Relaxed structures: Cmcm Sr2Ta2O7(010) on I4mm BaSrTi2O6(100) [perovskite (110)]

2 cells of Sr2Ta2O7(010) on 1 of BaSrTi2O6(100), with [001] along [010]; the film is strained by +0.2% and −2.0% in the plane and +0.8% along its normal. The learned potential PET-MAD placed the film on the substrate, for up to three pairs of terminations. DFT then relaxed up to 6 Å on each side of the interface, with the rest of the substrate held and the rest of the film rigid, and the same atoms of each slab alone.

The strained slab of Cmcm Sr2Ta2O7(010) alone (56 O, 16 Sr and 16 Ta atoms), relaxed in r2SCAN+rVV10:
88
Lattice="5.5771 0 0 0 7.928 0 0 0 38.4" pbc="T T F"
O 1.261 4.053 6.714
O 1.261 7.728 6.714
Sr 2.483 1.926 6.801
O 4.017 0.061 6.926
O 4.017 3.792 6.926
Sr 2.73 5.89 7.442
Ta 5.511 3.901 7.962
Ta 5.512 7.88 7.962
O 0.247 1.927 8.269
O 5.348 5.89 8.301
O 1.457 4.071 9.594
O 1.456 7.711 9.594
O 4.331 0.033 9.755
O 4.331 3.819 9.755
Sr 0.042 1.926 10.923
Ta 2.818 3.91 10.898
Sr 0.021 5.89 10.912
Ta 2.818 7.871 10.898
O 2.722 1.926 11.071
O 2.898 5.891 11.104
O 1.427 3.905 12.398
O 4.214 3.912 12.4
O 1.427 7.869 12.398
O 4.214 7.876 12.4
O 0.031 1.927 13.682
O 0.031 5.891 13.682
Sr 2.822 1.926 13.874
Ta 0.033 3.908 13.897
Sr 2.822 5.89 13.874
Ta 0.033 7.872 13.897
O 1.479 3.925 15.122
O 4.166 3.89 15.124
O 1.479 7.889 15.122
O 4.166 7.854 15.124
O 2.822 1.927 16.501
O 2.822 5.891 16.501
Ta 2.821 3.91 16.78
Ta 2.821 7.874 16.78
O 1.479 3.897 18.065
O 4.163 3.921 18.065
O 1.479 7.861 18.065
O 4.163 7.885 18.065
Sr 0.034 1.928 18.25
Sr 0.034 5.891 18.25
Sr 2.822 3.909 20.244
Sr 2.822 7.873 20.244
O 1.375 1.939 20.435
O 4.27 1.913 20.431
O 1.375 5.903 20.435
O 4.27 5.877 20.431
Ta 0.032 1.925 21.718
Ta 0.032 5.889 21.718
O 0.033 3.908 21.997
O 0.033 7.872 21.997
O 1.377 1.91 23.377
O 4.268 1.941 23.378
O 1.377 5.874 23.377
O 4.268 5.905 23.378
Ta 2.822 1.927 24.603
Sr 0.033 3.908 24.625
Ta 2.822 5.891 24.603
Sr 0.033 7.872 24.625
O 2.822 3.909 24.819
O 2.822 7.873 24.819
O 1.427 1.923 26.101
O 4.214 1.93 26.104
O 1.427 5.887 26.101
O 4.214 5.894 26.104
O 0.031 3.909 27.386
O 0.031 7.873 27.386
Ta 0.034 1.926 27.594
Sr 2.825 3.908 27.598
Ta 0.034 5.89 27.594
Sr 2.825 7.872 27.598
O 1.461 1.927 28.836
O 4.175 1.925 28.828
O 1.461 5.891 28.836
O 4.175 5.889 28.828
O 2.824 3.908 30.218
O 2.824 7.872 30.218
Ta 2.828 1.924 30.565
Ta 2.828 5.888 30.565
Sr 0.043 3.908 31.206
Sr 0.043 7.872 31.206
O 1.403 1.923 31.697
O 4.257 1.923 31.691
O 1.403 5.887 31.697
O 4.257 5.887 31.691
